Relaxed point defects in Ti2V4C5 (C2/m)

Each is one defect in a periodic cell, named by the atoms that it adds and removes. Nearby atoms may have rearranged, and its site needn't be the most stable one. Unless it was free, the lattice is the bulk crystal's, which may come from another functional.

Cu in place of one Ti atom (C40CuTi15V32), relaxed in r2SCAN:
88
Lattice="3.3372 0 -9.6488 -10.2371 0 -0.0796 5.1185 8.9691 0.0398" pbc="T T T"
C -1.783 1.533 -9.687
C -4.344 2.944 -9.704
C 0.774 6.025 -9.665
C 3.336 7.436 -9.648
Cu -6.039 0 -8.482
V -3.401 1.615 -8.454
Ti -0.984 0 -8.428
V 1.752 1.593 -8.433
V 4.287 2.84 -8.399
V -0.831 2.871 -8.448
Ti -3.541 4.488 -8.443
Ti 1.578 4.481 -8.404
V -0.832 6.129 -8.439
V 4.287 6.099 -8.408
V 1.717 7.354 -8.414
V 6.87 7.376 -8.394
C -7.724 0 -7.313
C -2.63 0 -7.285
C -5.151 1.532 -7.292
C -0.054 1.51 -7.259
C -2.614 2.972 -7.275
C -5.17 4.486 -7.292
C -0.052 4.483 -7.253
C -2.606 6.014 -7.28
C -0.032 7.437 -7.252
C 2.513 2.955 -7.24
C 2.504 5.997 -7.235
C 5.065 7.459 -7.219
Ti -4.263 0 -6.134
Ti 0.875 0 -6.092
V -6.952 1.594 -6.127
V -1.838 1.609 -6.085
V -4.395 2.882 -6.093
V 0.725 2.862 -6.071
Ti -1.687 4.492 -6.105
Ti 3.431 4.478 -6.066
V -4.393 6.107 -6.111
V 0.723 6.087 -6.053
V -1.834 7.375 -6.087
V 3.281 7.36 -6.046
C -3.452 1.529 -4.864
C -6.008 2.948 -4.882
C -3.449 7.441 -4.865
C 1.669 1.528 -4.825
C -0.89 2.95 -4.847
C -0.889 6.021 -4.842
C 4.228 6.019 -4.807
C 1.666 7.44 -4.824
Ti -7.771 0 -3.636
Ti -2.649 0 -3.607
V -5.063 1.613 -3.642
V 0.052 1.609 -3.603
V -2.506 2.873 -3.627
V 2.612 2.872 -3.574
Ti -5.211 4.487 -3.626
Ti -0.092 4.482 -3.586
V -2.507 6.097 -3.614
V 2.612 6.096 -3.587
V 0.055 7.356 -3.602
V 5.17 7.361 -3.563
C -9.405 0 -2.475
C -4.285 0 -2.453
C -6.844 1.515 -2.468
C -4.286 2.97 -2.453
C -4.29 5.998 -2.454
C -1.732 1.514 -2.437
C 0.829 2.971 -2.414
C -1.732 4.486 -2.434
C 3.387 4.484 -2.394
C 0.832 5.999 -2.413
C -1.725 7.454 -2.429
C 3.387 7.455 -2.397
Ti -5.922 0 -1.298
V -8.655 1.618 -1.291
V -3.508 1.613 -1.265
V -6.068 2.873 -1.279
V -0.97 2.887 -1.26
Ti -3.368 4.488 -1.282
V -6.089 6.082 -1.3
V -3.536 7.351 -1.251
Ti -0.801 0 -1.247
Ti 1.75 4.481 -1.242
V -0.949 6.096 -1.239
V 1.61 7.356 -1.225
C -5.11 7.425 -0.055
C 0.008 1.544 -0.015
C -2.559 2.949 -0.022
C 2.56 6.02 0.018

Cu in place of one V atom (C40CuTi16V31), relaxed in r2SCAN:
88
Lattice="3.3372 0 -9.6488 -10.2371 0 -0.0796 5.1185 8.9691 0.0398" pbc="T T T"
C 0.781 2.954 -9.666
C 5.893 6.01 -9.622
Ti -6.092 0.037 -8.47
V -3.406 1.617 -8.489
Ti -0.978 0.001 -8.431
V 1.729 1.626 -8.413
V -0.841 2.872 -8.446
Cu 4.221 2.952 -8.434
Ti -3.559 4.479 -8.436
Ti 1.572 4.479 -8.397
V -0.834 6.098 -8.444
V 4.294 6.103 -8.384
V 1.73 7.356 -8.422
V 6.853 7.359 -8.387
C -5.155 1.485 -7.255
C -0.069 1.516 -7.255
C -2.634 2.967 -7.284
C -5.152 4.546 -7.253
C -0.07 4.485 -7.255
C -2.614 6.004 -7.272
C -0.056 7.457 -7.257
C 2.511 0.022 -7.242
C 2.444 2.98 -7.2
C 2.511 5.993 -7.239
C 5.069 7.471 -7.215
C 2.511 8.958 -7.234
V -6.97 1.637 -6.153
Ti 0.873 0.012 -6.087
V -1.848 1.607 -6.096
V -4.42 2.848 -6.149
Ti -1.701 4.486 -6.106
Ti 3.437 4.494 -6.061
V -4.386 6.134 -6.091
V 0.722 6.085 -6.064
V -1.829 7.36 -6.089
Ti 0.881 8.947 -6.079
V 0.683 2.871 -6.048
V 3.285 7.358 -6.044
C -3.451 1.528 -4.867
C -6.009 2.953 -4.895
C -3.438 7.453 -4.861
C 1.664 1.536 -4.823
C -0.907 2.95 -4.839
C -0.89 6.015 -4.845
C 4.236 6.019 -4.798
C 1.673 7.425 -4.821
Ti -7.762 0.004 -3.65
V -5.057 1.614 -3.65
V 0.06 1.605 -3.594
V -2.505 2.862 -3.617
V 2.618 2.873 -3.582
Ti -5.202 4.487 -3.628
Ti -0.092 4.478 -3.578
V -2.5 6.1 -3.622
V 2.623 6.082 -3.58
V 0.065 7.351 -3.603
V 5.176 7.358 -3.563
Ti 2.472 8.959 -3.567
C -6.832 1.514 -2.484
C -4.277 2.969 -2.463
C -6.837 4.481 -2.476
C -4.282 6.001 -2.452
C -4.279 8.965 -2.455
C -1.728 1.504 -2.436
C 0.832 2.969 -2.398
C -1.727 4.485 -2.432
C 0.834 5.994 -2.405
C 3.394 7.443 -2.395
C -1.721 7.452 -2.431
C 0.838 8.966 -2.414
Ti -5.917 -0.001 -1.304
V -8.62 1.613 -1.289
V -3.501 1.606 -1.267
V -6.031 2.872 -1.312
Ti -3.361 4.483 -1.281
V -6.066 6.084 -1.279
V -3.509 7.358 -1.263
V -0.945 2.838 -1.235
Ti 1.77 4.464 -1.23
V -0.947 6.092 -1.235
V 1.614 7.35 -1.217
Ti 4.312 8.941 -1.24
C -7.638 2.939 -0.092
C -5.118 1.532 -0.046
C -0.035 1.517 -0.035
C -2.557 6.018 -0.019
C -5.114 7.438 -0.039
C 0 7.437 -0.001

Cu in place of one C atom (C39CuTi16V32), relaxed in r2SCAN:
88
Lattice="3.3372 0 -9.6488 -10.2371 0 -0.0796 5.1185 8.9691 0.0398" pbc="T T T"
C -1.778 1.533 -9.687
C 3.34 7.44 -9.648
Ti -5.879 0.002 -8.627
V -3.386 1.598 -8.466
V 1.686 1.753 -8.517
V 6.804 7.219 -8.478
Ti -0.949 0.002 -8.429
V -0.845 2.886 -8.446
V 4.273 2.878 -8.392
Ti -3.54 4.441 -8.45
Ti 1.579 4.532 -8.41
V -0.845 6.094 -8.432
V 4.274 6.086 -8.406
V 1.733 7.375 -8.426
Cu -7.732 0.001 -7.316
C -2.613 0.002 -7.275
C -5.183 1.526 -7.284
C -0.042 1.526 -7.266
C -2.612 2.956 -7.275
C -5.172 4.487 -7.295
C -0.054 4.486 -7.255
C -2.613 5.96 -7.275
C 2.506 3.013 -7.236
C 2.506 6.017 -7.236
C -0.065 7.446 -7.244
C 5.077 7.447 -7.226
Ti -4.276 0.002 -6.121
V -1.84 1.597 -6.085
V -4.38 2.886 -6.105
V 0.738 2.878 -6.079
Ti -1.686 4.441 -6.101
Ti 3.433 4.532 -6.061
V -4.38 6.095 -6.119
V 0.738 6.086 -6.065
V -6.911 1.753 -6.033
V -1.792 7.22 -5.994
V 3.279 7.375 -6.045
Ti 0.656 0.002 -5.925
C -3.448 1.532 -4.863
C -5.995 3.006 -4.864
C -3.439 7.424 -4.859
C 1.679 1.548 -4.819
C -0.883 2.944 -4.84
C -0.876 5.967 -4.824
C 4.236 6.028 -4.8
C 1.671 7.44 -4.823
Ti -7.756 0.002 -3.655
Ti -2.641 0.002 -3.606
V -5.054 1.616 -3.64
V 0.058 1.609 -3.601
V -2.504 2.87 -3.62
V 2.612 2.891 -3.561
Ti -5.201 4.497 -3.615
Ti -0.083 4.475 -3.575
V -2.507 6.081 -3.601
V 2.614 6.102 -3.581
V 0.064 7.356 -3.6
V 5.176 7.363 -3.561
C -9.4 0.002 -2.491
C -4.282 0.002 -2.451
C -6.841 1.52 -2.47
C -4.281 2.972 -2.451
C -6.841 4.486 -2.471
C -4.281 6.005 -2.451
C -1.722 1.519 -2.432
C 0.837 2.967 -2.411
C -1.722 4.486 -2.431
C 0.837 6 -2.411
C -1.723 7.453 -2.43
C 3.397 7.453 -2.392
Ti -5.923 0.002 -1.295
V -8.621 1.609 -1.3
V -3.509 1.616 -1.262
V -6.059 2.87 -1.282
V -0.937 2.891 -1.261
Ti -3.362 4.497 -1.287
V -6.056 6.081 -1.301
V -3.502 7.363 -1.261
Ti -0.807 0.002 -1.247
Ti 1.757 4.475 -1.247
V -0.94 6.102 -1.242
V 1.61 7.356 -1.222
C -7.68 2.945 -0.062
C -0.005 1.548 -0.003
C -2.568 3.006 -0.038
C -2.562 6.028 -0.022
C 2.55 5.966 0.002
C -5.124 7.424 -0.043
